Relaxed structures: Pnma PdGe(111) on Cmcm SrSn(010)

3 cells of PdGe(111) on 6 of SrSn(010), with [1-10] along [101]; the film is strained by +1.8% and −5.0% in the plane and +1.7% along its normal. The learned potential PET-MAD placed the film on the substrate, for up to three pairs of terminations. DFT then relaxed up to 6 Å on each side of the interface, with the rest of the substrate held and the rest of the film rigid, and the same atoms of each slab alone.

The interface (60 Ge, 60 Pd, 24 Sn and 24 Sr atoms), relaxed in r2SCAN+rVV10:
168
Lattice="4.4996 5.0708 0 -13.4987 15.2123 0 0 0 38.4" pbc="T T F"
Sr 1.127 2.539 7.399
Sr -3.373 7.61 7.399
Sr 1.127 7.61 7.399
Sr -7.873 12.681 7.399
Sr -3.373 12.681 7.399
Sr -7.873 17.752 7.399
Sn -1.125 5.072 7.91
Sn 3.374 5.072 7.91
Sn -5.625 10.143 7.91
Sn -1.125 10.143 7.91
Sn -10.124 15.214 7.91
Sn -5.625 15.214 7.91
Sn -3.374 5.072 9.866
Sn 1.126 5.072 9.866
Sn -7.873 10.143 9.866
Sn -3.374 10.143 9.866
Sn -12.373 15.213 9.866
Sn -7.873 15.213 9.866
Sr -1.126 2.537 10.574
Sr -5.625 7.607 10.574
Sr -1.126 7.607 10.574
Sr -10.125 12.678 10.574
Sr -5.625 12.678 10.574
Sr -10.125 17.749 10.574
Sr -3.339 5.073 13.316
Sr -7.923 10.075 13.302
Sr -3.481 10.08 13.291
Sr 1.12 5.072 13.368
Sr -12.389 15.198 13.441
Sr -7.911 15.234 13.367
Sn -5.74 12.627 13.828
Sn -5.705 7.522 13.901
Sn -1.145 7.619 13.929
Sn -1.058 2.529 14.024
Sn -10.093 12.679 14
Sn -10.203 17.753 14.126
Sn -3.591 12.579 15.71
Sn -3.377 7.586 15.817
Sn 1.094 7.721 15.765
Sn -7.793 12.589 15.862
Sn -7.799 17.714 15.88
Sn 1.087 2.477 16.191
Sr -1.227 10.273 16.462
Sr -5.569 15.104 16.612
Sr 3.082 5.198 16.723
Sr -5.849 9.794 16.712
Sr -1.05 5.142 16.786
Sr -9.954 15.223 16.863
Pd -3.954 11.671 18.2
Pd 1.64 8.047 18.328
Pd -6.668 12.533 18.394
Ge -6.677 17.607 18.469
Pd -12.586 15.923 18.675
Pd -0.831 9.169 18.972
Ge -2.013 7.06 19.18
Ge -7.995 10.591 19.203
Ge -9.349 18.875 19.173
Pd 1.559 3.588 19.422
Ge -0.716 2.375 19.491
Ge -4.557 9.538 19.549
Ge 1.229 6.016 19.565
Pd -4.454 6.994 19.618
Ge -7.929 14.166 19.627
Pd -5.908 15.519 19.632
Ge -2.196 10.985 19.735
Pd -10.259 14.328 19.803
Pd -0.937 4.823 19.934
Pd -6.849 8.422 19.864
Ge -4.839 13.154 20.007
Pd -8.415 16.666 19.96
Ge -3.349 4.704 20.132
Ge -10.857 16.683 20.179
Pd -6.165 11.037 20.887
Pd -0.218 7.493 21.041
Pd 3.167 5.484 21.123
Pd -8.729 12.237 21.148
Pd -2.747 8.802 21.167
Pd -12.46 14.306 21.198
Ge 1.924 3.37 21.948
Ge -4.047 6.724 22.035
Ge -5.534 15.174 22.03
Pd -0.52 3.072 22.223
Pd -1.999 11.577 22.245
Pd -8.009 14.873 22.233
Ge -6.779 9.011 22.324
Ge -0.794 5.545 22.415
Ge -8.327 17.32 22.432
Ge 1.729 6.932 22.502
Ge -4.262 10.329 22.459
Ge -10.312 13.652 22.465
Pd -3.04 4.364 22.628
Pd -4.532 12.833 22.605
Pd -10.588 16.141 22.65
Ge -6.98 12.591 22.838
Ge 0.437 0.811 22.886
Ge -0.993 9.231 22.857
Pd -2.285 7.127 23.692
Pd -8.284 10.509 23.694
Pd -9.803 18.945 23.653
Pd 1.139 4.922 23.964
Pd -4.861 8.302 23.964
Pd -6.361 16.754 23.964
Ge -0.166 2.815 24.752
Ge -1.666 11.267 24.752
Ge -7.665 14.647 24.752
Pd 1.884 7.675 24.999
Pd -4.115 11.056 24.999
Pd -10.114 14.436 24.999
Ge -2.865 5.1 25.108
Ge -4.365 13.552 25.108
Ge -10.364 16.932 25.108
Ge -0.381 6.44 25.26
Ge -6.38 9.821 25.26
Ge -7.88 18.272 25.26
Pd -0.632 8.937 25.37
Pd -6.631 12.318 25.37
Pd -12.631 15.698 25.37
Ge 2.918 5.345 25.619
Ge -3.082 8.726 25.619
Ge -9.081 12.106 25.619
Pd 1.627 3.232 26.397
Pd -4.373 6.613 26.397
Pd -5.873 15.064 26.397
Pd -0.945 4.419 26.666
Pd -2.445 12.87 26.666
Pd -8.444 16.251 26.666
Ge 2.269 7.409 27.53
Ge -3.73 10.79 27.53
Ge -9.73 14.17 27.53
Pd -0.173 7.205 27.688
Pd -6.173 10.585 27.688
Pd -12.172 13.966 27.688
Ge 1.095 1.235 27.93
Ge -0.405 9.686 27.93
Ge -6.404 13.067 27.93
Ge -2.429 5.952 28.023
Ge -3.929 14.403 28.023
Ge -9.929 17.783 28.023
Pd 3.314 5.078 28.078
Pd -2.686 8.458 28.078
Pd -8.685 11.839 28.078
Ge 0.84 4.902 28.317
Ge -5.16 8.282 28.317
Ge -6.659 16.733 28.317
Pd -0.434 2.778 29.108
Pd -1.934 11.23 29.108
Pd -7.933 14.61 29.108
Pd -2.996 3.924 29.494
Pd -4.496 12.375 29.494
Pd -10.495 15.755 29.494
Ge 0.329 6.916 30.294
Ge -5.67 10.296 30.294
Ge -11.669 13.677 30.294
Pd -2.147 6.643 30.378
Pd -8.147 10.023 30.378
Pd -9.647 18.474 30.378
Pd 1.385 4.567 30.646
Pd -4.614 7.948 30.646
Pd -6.114 16.399 30.646
Ge 3.62 5.733 30.681
Ge -2.379 9.114 30.681
Ge -8.379 12.494 30.681
Ge 1.441 2.036 30.844
Ge -4.558 5.417 30.844
Ge -6.058 13.868 30.844
Ge -1.062 4.477 31.03
Ge -2.562 12.928 31.03
Ge -8.561 16.309 31.03

The strained slab of Pnma PdGe(111) alone (60 Ge and 60 Pd atoms), relaxed in r2SCAN+rVV10:
120
Lattice="4.4996 5.0708 0 -13.4987 15.2123 0 0 0 25.92" pbc="T T F"
Pd 1.764 8.106 6.716
Pd -4.235 11.486 6.716
Pd -10.235 14.867 6.716
Pd 0.638 0.732 7.01
Pd -0.862 9.183 7.01
Pd -6.861 12.563 7.01
Ge -2.041 7.056 7.315
Ge -8.041 10.436 7.315
Ge -9.54 18.887 7.315
Ge 1.226 6.002 7.711
Ge -4.774 9.383 7.71
Ge -10.773 12.763 7.71
Ge -0.75 2.442 7.926
Pd 1.509 3.56 7.896
Pd -4.491 6.941 7.896
Ge -2.25 10.893 7.926
Ge -8.249 14.273 7.926
Pd -5.991 15.391 7.896
Pd -0.97 4.917 8.19
Pd -6.969 8.298 8.19
Pd -8.469 16.749 8.19
Ge -3.436 4.687 8.359
Ge -4.935 13.138 8.359
Ge -10.935 16.518 8.359
Pd -0.253 7.534 9.196
Pd -6.253 10.914 9.196
Pd -12.252 14.295 9.196
Pd 3.202 5.411 9.381
Pd -2.797 8.792 9.381
Pd -8.797 12.172 9.381
Ge 1.933 3.324 10.286
Ge -4.066 6.705 10.286
Ge -5.566 15.156 10.286
Pd -0.528 3.062 10.476
Pd -2.028 11.514 10.476
Pd -8.028 14.894 10.476
Ge -0.81 5.558 10.612
Ge -6.81 8.939 10.612
Ge -8.309 17.39 10.612
Ge 1.704 6.909 10.693
Ge -4.296 10.29 10.693
Ge -10.295 13.67 10.693
Pd -3.064 4.334 10.857
Pd -4.564 12.785 10.857
Pd -10.564 16.166 10.857
Ge 0.479 0.747 11.073
Ge -1.021 9.199 11.073
Ge -7.021 12.579 11.073
Pd -2.294 7.11 11.928
Pd -8.293 10.491 11.928
Pd -9.793 18.942 11.928
Pd 1.129 4.906 12.194
Pd -4.87 8.287 12.194
Pd -6.37 16.738 12.194
Ge -0.175 2.8 12.981
Ge -1.675 11.251 12.981
Ge -7.674 14.631 12.981
Pd 1.875 7.659 13.229
Pd -4.124 11.04 13.229
Pd -10.124 14.421 13.229
Ge -2.874 5.085 13.338
Ge -4.374 13.536 13.338
Ge -10.373 16.916 13.338
Ge -0.39 6.424 13.49
Ge -6.389 9.805 13.49
Ge -7.889 18.256 13.49
Pd -0.641 8.921 13.6
Pd -6.64 12.302 13.6
Pd -12.64 15.682 13.6
Ge 2.909 5.33 13.849
Ge -3.091 8.71 13.849
Ge -9.09 12.091 13.849
Pd 1.617 3.217 14.626
Pd -4.382 6.597 14.626
Pd -5.882 15.049 14.626
Pd -0.954 4.403 14.895
Pd -2.454 12.854 14.895
Pd -8.453 16.235 14.895
Ge 2.26 7.393 15.76
Ge -3.739 10.774 15.76
Ge -9.739 14.155 15.76
Pd -0.182 7.189 15.917
Pd -6.182 10.57 15.917
Pd -12.181 13.95 15.917
Ge -0.414 9.671 16.16
Ge -6.413 13.051 16.16
Ge -12.413 16.432 16.16
Pd 3.304 5.062 16.308
Ge -2.439 5.936 16.252
Pd -2.695 8.442 16.308
Pd -8.694 11.823 16.308
Ge -3.939 14.387 16.252
Ge -9.938 17.768 16.252
Ge 0.831 4.886 16.547
Ge -5.169 8.266 16.547
Ge -6.669 16.718 16.547
Pd -0.443 2.763 17.337
Pd -1.943 11.214 17.337
Pd -7.943 14.595 17.337
Pd -3.005 3.908 17.724
Pd -4.505 12.359 17.724
Pd -10.504 15.74 17.724
Ge 0.32 6.9 18.524
Ge -5.679 10.28 18.524
Ge -11.679 13.661 18.524
Pd -2.157 6.627 18.608
Pd -8.156 10.008 18.608
Pd -9.656 18.459 18.608
Pd 1.376 4.552 18.876
Ge 3.611 5.718 18.911
Pd -4.624 7.932 18.876
Ge -2.389 9.098 18.911
Ge -8.388 12.479 18.911
Pd -6.124 16.383 18.876
Ge 1.432 2.02 19.074
Ge -4.567 5.401 19.074
Ge -6.067 13.852 19.074
Ge -1.071 4.462 19.26
Ge -2.571 12.913 19.26
Ge -8.57 16.293 19.26

The interface (60 Ge, 60 Pd, 24 Sn and 24 Sr atoms), relaxed in r2SCAN+rVV10:
168
Lattice="4.4996 5.0708 0 -13.4987 15.2123 0 0 0 38.4" pbc="T T F"
Sr 1.127 2.539 7.376
Sr -3.373 7.61 7.376
Sr 1.127 7.61 7.376
Sr -7.873 12.681 7.376
Sr -3.373 12.681 7.376
Sr -7.873 17.752 7.376
Sn -1.125 5.072 7.886
Sn 3.374 5.072 7.886
Sn -5.625 10.143 7.886
Sn -1.125 10.143 7.886
Sn -10.124 15.214 7.886
Sn -5.625 15.214 7.886
Sn -3.374 5.072 9.843
Sn 1.126 5.072 9.843
Sn -7.873 10.143 9.843
Sn -3.374 10.143 9.843
Sn -12.373 15.213 9.843
Sn -7.873 15.213 9.843
Sr -1.126 2.537 10.551
Sr -5.625 7.607 10.551
Sr -1.126 7.607 10.551
Sr -10.125 12.678 10.551
Sr -5.625 12.678 10.551
Sr -10.125 17.749 10.551
Sr -3.46 5.006 13.245
Sr -3.332 10.15 13.312
Sr -7.788 10.188 13.309
Sr -7.792 15.252 13.307
Sr 1.081 4.943 13.367
Sr -12.413 15.209 13.371
Sn -5.586 7.618 13.761
Sn -10.044 12.7 13.936
Sn -1.179 7.495 14.017
Sn -5.511 12.776 13.958
Sn -10.129 17.726 13.993
Sn -1.228 2.459 14.06
Sn -7.801 12.726 15.835
Sn -3.624 7.594 15.855
Sn -3.058 12.702 15.856
Sn -7.735 17.756 15.876
Sn 1.029 7.193 15.979
Sn 0.985 2.515 16.08
Sr -10.121 15.301 16.41
Sr -1.682 4.965 16.494
Sr -5.49 10.392 16.508
Sr -1.079 9.884 16.595
Sr 3.471 4.846 16.748
Sr -5.244 15.161 16.759
Pd 0.659 4.557 18.092
Pd -5.794 7.779 18.213
Pd -7.438 16.445 18.285
Ge -0.676 2.493 18.677
Ge -8.376 14.115 18.669
Pd 1.284 7.422 18.789
Ge -2.618 10.828 19.002
Ge -3.521 4.825 19.14
Ge -5.086 12.998 19.11
Ge -11.03 16.683 19.073
Pd -10.899 14.076 19.2
Ge -0.974 6.199 19.306
Ge -7.344 9.398 19.269
Pd -5.028 10.505 19.445
Pd -7.445 11.889 19.444
Ge -8.797 18.131 19.364
Ge -3.761 8.207 19.536
Pd 0.217 0.286 19.588
Pd -1.315 8.604 19.557
Ge -9.897 11.742 19.669
Ge 2.281 5.078 19.806
Pd -6.599 14.63 20.397
Pd 0.988 2.919 20.537
Pd -5.098 6.203 20.534
Pd -1.603 4.067 20.686
Pd -9.119 15.898 20.75
Pd -3.196 12.446 20.887
Ge 1.578 7.094 21.429
Ge -10.4 13.798 21.591
Pd -0.854 6.775 21.849
Pd -6.913 10.143 21.83
Ge -4.433 10.291 21.767
Ge -7.158 12.649 21.878
Pd -8.359 18.695 21.878
Ge 0.369 0.909 22.019
Ge -3.127 5.533 22.019
Ge -1.151 9.276 21.981
Ge -4.709 14.038 22.046
Ge -10.597 17.414 22.065
Pd -3.376 8.02 22.215
Pd -9.417 11.454 22.213
Pd 2.592 4.696 22.271
Ge 0.127 4.475 22.442
Ge -5.836 7.849 22.434
Ge -7.36 16.311 22.416
Pd -8.627 14.203 23.242
Pd -1.189 2.383 23.25
Pd -2.633 10.844 23.311
Pd 0.769 8.636 23.535
Pd -5.23 12.019 23.539
Pd -11.202 15.404 23.552
Ge -0.518 6.522 24.338
Ge -6.517 9.902 24.338
Ge -8.017 18.354 24.338
Pd -2.967 6.311 24.586
Pd -4.467 14.762 24.586
Pd -10.466 18.143 24.586
Ge 2.782 5.427 24.695
Ge -3.217 8.807 24.695
Ge -9.216 12.188 24.695
Ge 0.767 1.696 24.847
Ge -0.733 10.147 24.847
Ge -6.732 13.527 24.847
Pd 0.516 4.192 24.957
Pd -5.484 7.573 24.957
Pd -6.983 16.024 24.957
Ge -1.934 3.981 25.206
Ge -3.434 12.433 25.206
Ge -9.433 15.813 25.206
Pd 1.262 6.943 25.995
Pd -4.738 10.324 25.995
Pd -10.737 13.704 25.995
Pd -1.312 8.136 26.275
Pd -7.312 11.517 26.275
Pd -8.812 19.968 26.275
Ge -2.576 6.022 27.093
Ge -4.076 14.473 27.093
Ge -10.075 17.854 27.093
Pd 0.972 2.45 27.28
Pd -5.028 5.831 27.28
Pd -6.527 14.282 27.28
Ge 0.704 4.938 27.483
Ge -5.295 8.319 27.483
Ge -6.795 16.77 27.483
Ge 3.205 6.304 27.596
Ge -2.794 9.685 27.596
Ge -8.794 13.065 27.596
Pd -1.552 3.712 27.723
Pd -3.052 12.164 27.723
Pd -9.051 15.544 27.723
Ge 0.481 8.571 27.925
Ge -5.519 11.951 27.925
Ge -11.518 15.332 27.925
Pd -0.791 6.488 28.692
Pd -6.79 9.869 28.692
Pd -8.29 18.32 28.692
Pd 2.645 4.292 28.962
Pd -3.354 7.673 28.962
Pd -9.354 11.053 28.962
Ge 1.337 2.109 29.806
Ge -4.663 5.49 29.806
Ge -6.163 13.941 29.806
Pd -1.081 1.814 30.047
Pd -2.58 10.266 30.047
Pd -8.58 13.646 30.047
Pd 0.959 8.25 30.28
Pd -5.041 11.631 30.28
Pd -11.04 15.012 30.28
Ge -1.093 4.264 30.386
Ge 1.075 5.717 30.396
Ge -4.924 9.098 30.396
Ge -10.924 12.478 30.396
Ge -2.593 12.716 30.386
Ge -8.592 16.096 30.386
Ge -1.49 8.079 30.763
Ge -7.49 11.46 30.763
Ge -8.99 19.911 30.763
Pd -2.658 5.936 31.044
Pd -4.158 14.388 31.044
Pd -10.157 17.768 31.044

The strained slab of Pnma PdGe(111) alone (60 Ge and 60 Pd atoms), relaxed in r2SCAN+rVV10:
120
Lattice="4.4996 5.0708 0 -13.4987 15.2123 0 0 0 25.6" pbc="T T F"
Pd 0.169 4.542 6.502
Pd -5.831 7.922 6.502
Pd -7.33 16.374 6.502
Ge -0.974 2.376 6.774
Ge -2.474 10.827 6.774
Ge -8.473 14.208 6.774
Ge -3.495 4.751 7.184
Ge -1.332 6.261 7.214
Ge -7.331 9.642 7.213
Ge -4.994 13.203 7.184
Ge -10.994 16.583 7.184
Ge -8.831 18.093 7.213
Pd 1.073 7.295 7.309
Pd -4.927 10.675 7.309
Pd -10.926 14.056 7.309
Pd 0.153 0.249 7.537
Pd -1.347 8.7 7.538
Pd -7.346 12.081 7.537
Ge 2.214 4.981 7.681
Ge -3.786 8.362 7.682
Ge -9.785 11.743 7.682
Pd 0.931 2.837 8.571
Pd -5.069 6.217 8.571
Pd -6.569 14.669 8.571
Pd -1.651 3.99 8.861
Pd -3.15 12.441 8.861
Pd -9.15 15.822 8.861
Ge 1.582 6.989 9.66
Ge -4.418 10.369 9.66
Ge -10.417 13.75 9.66
Pd -0.887 6.796 9.851
Pd -6.886 10.176 9.851
Pd -8.386 18.628 9.851
Ge 0.345 0.836 9.975
Ge -1.154 9.288 9.975
Ge -7.154 12.668 9.975
Ge -3.135 5.569 10.082
Ge -4.635 14.02 10.082
Ge -10.634 17.401 10.082
Pd 2.59 4.675 10.26
Pd -3.409 8.056 10.26
Pd -9.408 11.436 10.26
Ge 0.139 4.483 10.465
Ge -5.86 7.864 10.465
Ge -7.36 16.315 10.465
Pd -1.135 2.368 11.316
Pd -2.635 10.819 11.316
Pd -8.634 14.199 11.316
Pd 0.787 8.631 11.564
Pd -5.212 12.011 11.564
Pd -11.211 15.392 11.563
Ge -0.505 6.511 12.362
Ge -6.505 9.892 12.362
Ge -8.004 18.343 12.362
Pd -2.955 6.3 12.61
Pd -4.454 14.752 12.61
Pd -10.454 18.132 12.61
Ge 2.795 5.416 12.718
Ge -3.204 8.796 12.718
Ge -9.204 12.177 12.718
Ge 0.779 1.685 12.871
Ge -0.72 10.136 12.871
Ge -6.72 13.517 12.871
Pd 0.529 4.182 12.981
Pd -5.471 7.562 12.981
Pd -6.971 16.014 12.981
Ge -1.921 3.97 13.23
Ge -3.421 12.422 13.23
Ge -9.42 15.802 13.23
Pd 1.274 6.933 14.019
Pd -4.725 10.313 14.019
Pd -10.725 13.694 14.019
Pd -1.3 8.126 14.298
Pd -7.299 11.506 14.298
Pd -8.799 19.957 14.298
Ge -2.563 6.011 15.116
Ge -4.063 14.462 15.116
Ge -10.062 17.843 15.116
Pd 0.985 2.439 15.303
Pd -5.015 5.82 15.303
Pd -6.515 14.271 15.303
Ge 0.717 4.928 15.507
Ge -5.283 8.308 15.507
Ge -6.782 16.759 15.507
Ge 3.218 6.293 15.619
Ge -2.782 9.674 15.619
Ge -8.781 13.054 15.619
Pd -1.539 3.701 15.746
Pd -3.039 12.153 15.746
Pd -9.039 15.533 15.746
Ge 0.494 8.56 15.949
Ge -5.506 11.94 15.949
Ge -11.505 15.321 15.949
Pd -0.778 6.477 16.715
Pd -6.778 9.858 16.715
Pd -8.277 18.309 16.715
Pd 2.658 4.281 16.986
Pd -3.342 7.662 16.986
Pd -9.341 11.042 16.986
Ge 1.349 2.099 17.829
Ge -4.65 5.479 17.829
Ge -6.15 13.93 17.829
Pd -1.068 1.804 18.07
Pd -2.568 10.255 18.07
Pd -8.567 13.636 18.07
Pd 0.971 8.24 18.304
Pd -5.028 11.62 18.304
Pd -11.027 15.001 18.304
Ge -1.08 4.254 18.409
Ge 1.088 5.706 18.419
Ge -4.912 9.087 18.419
Ge -10.911 12.467 18.419
Ge -2.58 12.705 18.409
Ge -8.579 16.085 18.409
Ge -1.478 8.069 18.787
Ge -7.477 11.449 18.787
Ge -8.977 19.901 18.787
Pd -2.645 5.926 19.067
Pd -4.145 14.377 19.067
Pd -10.144 17.757 19.067

The interface (60 Ge, 60 Pd, 24 Sn and 24 Sr atoms), relaxed in r2SCAN+rVV10:
168
Lattice="4.4996 5.0708 0 -13.4987 15.2123 0 0 0 38.4" pbc="T T F"
Sr 1.127 2.539 7.241
Sr -3.373 7.61 7.241
Sr 1.127 7.61 7.241
Sr -7.873 12.681 7.241
Sr -3.373 12.681 7.241
Sr -7.873 17.752 7.241
Sn -1.125 5.072 7.752
Sn 3.374 5.072 7.752
Sn -5.625 10.143 7.752
Sn -1.125 10.143 7.752
Sn -10.124 15.214 7.752
Sn -5.625 15.214 7.752
Sn -3.374 5.072 9.708
Sn 1.126 5.072 9.708
Sn -7.873 10.143 9.708
Sn -3.374 10.143 9.708
Sn -12.373 15.213 9.708
Sn -7.873 15.213 9.708
Sr -1.126 2.537 10.416
Sr -5.625 7.607 10.416
Sr -1.126 7.607 10.416
Sr -10.125 12.678 10.416
Sr -5.625 12.678 10.416
Sr -10.125 17.749 10.416
Sr 1.105 5.012 13.204
Sr -3.358 5.066 13.158
Sr -7.785 10.213 13.201
Sr -3.38 10.179 13.183
Sr -12.393 15.15 13.185
Sr -7.849 15.215 13.168
Sn -1.132 7.608 13.737
Sn -1.135 2.486 13.819
Sn -5.595 7.654 13.81
Sn -10.089 12.685 13.82
Sn -5.54 12.777 13.796
Sn -10.162 17.654 13.847
Sn -3.35 7.627 15.693
Sn 1.119 7.592 15.68
Sn 1.071 2.446 15.825
Sn -7.694 12.704 15.767
Sn -3.384 12.67 15.764
Sn -7.915 17.697 15.763
Sr -1.125 10.15 16.279
Sr 3.365 4.925 16.414
Sr -1.126 5.119 16.445
Sr -10.106 15.049 16.4
Sr -5.528 15.409 16.395
Sr -5.568 10.084 16.655
Ge -4.529 13.42 18.459
Ge -10.379 17.302 18.505
Ge -3.246 5.215 18.637
Pd 0.568 1.647 18.721
Ge -5.752 7.495 18.729
Pd -7.096 13.521 18.658
Ge -7.411 16.082 18.738
Ge 0.489 4.191 18.848
Ge -3.317 8.843 18.893
Ge -9.357 12.461 18.954
Pd -1.95 3.05 19.196
Ge 2.771 5.687 19.221
Ge 0.03 7.758 19.177
Pd -1.161 10.062 19.181
Ge -12.081 14.479 19.178
Pd -3.599 11.304 19.268
Ge -6.108 11.222 19.449
Pd -9.606 14.882 19.397
Pd -1.188 5.728 20.095
Pd -7.243 9.035 20.096
Pd -5.3 15.36 20.294
Pd -8.7 17.562 20.29
Pd 2.221 3.467 20.515
Pd -3.8 6.885 20.483
Ge 0.916 1.373 21.209
Ge -6.567 13.274 21.165
Ge -0.564 9.79 21.468
Pd -9.013 13.023 21.544
Ge -1.794 3.736 21.598
Pd 2.956 6.307 21.619
Pd -3.042 9.616 21.56
Ge -3.301 12.124 21.625
Ge 0.686 5.045 21.722
Ge -5.321 8.432 21.714
Ge -6.732 16.854 21.726
Pd -11.515 14.32 21.827
Ge -9.272 15.537 21.759
Pd 0.462 7.533 21.917
Pd -5.58 10.916 21.928
Ge -1.982 7.296 22.08
Ge -8.045 10.673 22.052
Ge -9.471 19.183 22.145
Pd -4.801 13.666 22.921
Pd -3.268 5.248 23.001
Pd -10.817 17.063 22.966
Pd 0.141 3.051 23.208
Pd -1.357 11.494 23.241
Pd -7.347 14.848 23.232
Ge 3.346 5.985 24.022
Ge -2.653 9.366 24.022
Ge -8.652 12.746 24.022
Pd 0.897 5.775 24.269
Pd -5.103 9.155 24.269
Pd -11.102 12.536 24.269
Ge 0.647 8.271 24.378
Ge -5.352 11.651 24.378
Ge -11.352 15.031 24.378
Ge -1.368 4.54 24.53
Ge -2.868 12.991 24.53
Ge -8.868 16.371 24.53
Pd -1.619 7.036 24.64
Pd -7.619 10.417 24.64
Pd -9.119 18.868 24.64
Ge 1.93 3.445 24.89
Ge -4.069 6.825 24.89
Ge -5.569 15.276 24.89
Pd 0.626 1.336 25.678
Pd -0.874 9.787 25.678
Pd -6.873 13.168 25.678
Pd -1.954 2.526 25.992
Pd -3.454 10.977 25.992
Pd -9.454 14.358 25.992
Ge 1.283 5.503 26.797
Ge -4.716 8.883 26.797
Ge -10.716 12.264 26.797
Pd -1.169 5.307 26.996
Pd -7.168 8.688 26.996
Pd -8.668 17.139 26.996
Ge -1.436 7.806 27.18
Ge -7.436 11.187 27.18
Ge -8.935 19.638 27.18
Ge -3.44 4.084 27.259
Ge -4.94 12.535 27.259
Ge -10.939 15.915 27.259
Pd 2.304 3.19 27.371
Pd -3.696 6.571 27.371
Pd -5.195 15.022 27.371
Ge -0.159 2.945 27.605
Ge -1.659 11.396 27.605
Ge -7.658 14.777 27.605
Pd 3.063 5.918 28.471
Pd -2.937 9.299 28.471
Pd -8.936 12.679 28.471
Pd 0.523 7.161 28.648
Pd -5.476 10.542 28.648
Pd -11.476 13.922 28.648
Ge -0.816 4.995 29.5
Ge -6.815 8.375 29.5
Ge -8.315 16.827 29.5
Pd -3.272 4.72 29.677
Pd -4.772 13.171 29.677
Pd -10.771 16.552 29.677
Ge 2.488 3.829 29.903
Ge -3.511 7.209 29.903
Ge -5.011 15.661 29.903
Pd 0.211 2.711 30.007
Pd -1.289 11.162 30.007
Pd -7.288 14.542 30.007
Ge -0.97 8.706 30.148
Ge -6.969 12.087 30.148
Ge -12.968 15.467 30.148
Ge -2.24 2.571 30.533
Ge -3.739 11.022 30.533
Ge -9.739 14.402 30.533
Pd 1.111 5.514 30.876
Pd -4.888 8.895 30.876
Pd -10.888 12.275 30.876
Pd -1.543 6.627 31.18
Pd -7.543 10.008 31.18
Pd -9.043 18.459 31.18

The strained slab of Pnma PdGe(111) alone (60 Ge and 60 Pd atoms), relaxed in r2SCAN+rVV10:
120
Lattice="4.4996 5.0708 0 -13.4987 15.2123 0 0 0 25.6" pbc="T T F"
Ge -3.16 5.182 6.48
Ge -4.66 13.633 6.48
Ge -10.659 17.014 6.48
Ge 0.347 4.225 6.743
Ge -5.652 7.606 6.743
Ge -7.152 16.057 6.743
Pd 0.379 1.698 6.912
Ge 2.631 5.639 6.885
Ge -3.368 9.02 6.885
Pd -1.121 10.149 6.912
Ge -9.368 12.4 6.885
Pd -7.12 13.53 6.912
Pd -2.061 3.03 7.179
Ge -0.064 7.807 7.179
Ge -6.064 11.188 7.179
Pd -3.56 11.482 7.179
Ge -12.063 14.568 7.179
Pd -9.56 14.862 7.179
Pd -1.22 5.741 8.056
Pd -7.22 9.122 8.056
Pd -8.72 17.573 8.056
Pd 2.224 3.49 8.429
Pd -3.776 6.87 8.429
Pd -5.276 15.322 8.429
Ge 0.946 1.385 9.242
Ge -0.553 9.836 9.242
Ge -6.553 13.216 9.242
Ge -1.785 3.723 9.531
Pd 2.97 6.279 9.466
Pd -3.029 9.659 9.466
Ge -3.285 12.174 9.531
Pd -9.028 13.04 9.466
Ge -9.284 15.555 9.531
Ge 0.707 5.066 9.621
Ge -5.292 8.446 9.621
Ge -6.792 16.897 9.621
Pd 0.473 7.554 9.814
Pd -5.526 10.934 9.814
Pd -11.525 14.315 9.814
Ge -1.973 7.344 10.016
Ge -7.972 10.724 10.016
Ge -9.472 19.175 10.016
Pd -3.265 5.244 10.889
Pd -4.765 13.695 10.889
Pd -10.764 17.076 10.889
Pd 0.159 3.053 11.123
Pd -1.34 11.505 11.123
Pd -7.34 14.885 11.123
Ge 3.367 6 11.929
Ge -2.632 9.381 11.929
Ge -8.632 12.761 11.929
Pd 0.918 5.79 12.177
Pd -5.082 9.17 12.177
Pd -11.081 12.55 12.177
Ge 0.668 8.285 12.285
Ge -5.331 11.666 12.285
Ge -11.331 15.046 12.285
Ge -1.348 4.554 12.438
Ge -2.848 13.006 12.438
Ge -8.847 16.386 12.438
Pd -1.598 7.051 12.548
Pd -7.598 10.432 12.548
Pd -9.098 18.883 12.548
Ge 1.951 3.459 12.797
Ge -4.048 6.84 12.797
Ge -5.548 15.291 12.797
Pd 0.647 1.351 13.586
Pd -0.853 9.802 13.586
Pd -6.852 13.183 13.586
Pd -1.934 2.541 13.9
Pd -3.434 10.992 13.9
Pd -9.433 14.373 13.9
Ge 1.304 5.518 14.704
Ge -4.695 8.898 14.704
Ge -10.695 12.279 14.704
Pd -1.148 5.322 14.903
Pd -7.148 8.703 14.903
Pd -8.647 17.154 14.903
Ge -1.415 7.821 15.087
Ge -7.415 11.202 15.087
Ge -8.915 19.653 15.087
Ge -3.419 4.098 15.167
Ge -4.919 12.55 15.167
Ge -10.918 15.93 15.167
Pd 2.325 3.205 15.279
Pd -3.675 6.586 15.279
Pd -5.175 15.037 15.279
Ge -0.138 2.96 15.512
Ge -1.638 11.411 15.512
Ge -7.637 14.792 15.512
Pd 3.084 5.933 16.378
Pd -2.916 9.314 16.378
Pd -8.915 12.694 16.378
Pd 0.544 7.176 16.555
Pd -5.455 10.557 16.555
Pd -11.455 13.937 16.555
Ge -0.795 5.01 17.408
Ge -6.794 8.39 17.408
Ge -8.294 16.842 17.408
Pd -3.251 4.735 17.584
Pd -4.751 13.186 17.584
Pd -10.751 16.567 17.584
Ge 2.509 3.844 17.811
Ge -3.49 7.224 17.811
Ge -4.99 15.676 17.811
Pd 0.232 2.726 17.915
Pd -1.268 11.177 17.915
Pd -7.267 14.557 17.915
Ge -0.949 8.721 18.055
Ge -6.948 12.102 18.055
Ge -12.948 15.482 18.055
Ge -2.219 2.586 18.44
Ge -3.719 11.037 18.44
Ge -9.718 14.417 18.44
Pd 1.132 5.529 18.783
Pd -4.868 8.909 18.783
Pd -10.867 12.29 18.783
Pd -1.523 6.642 19.088
Pd -7.522 10.022 19.088
Pd -9.022 18.474 19.088
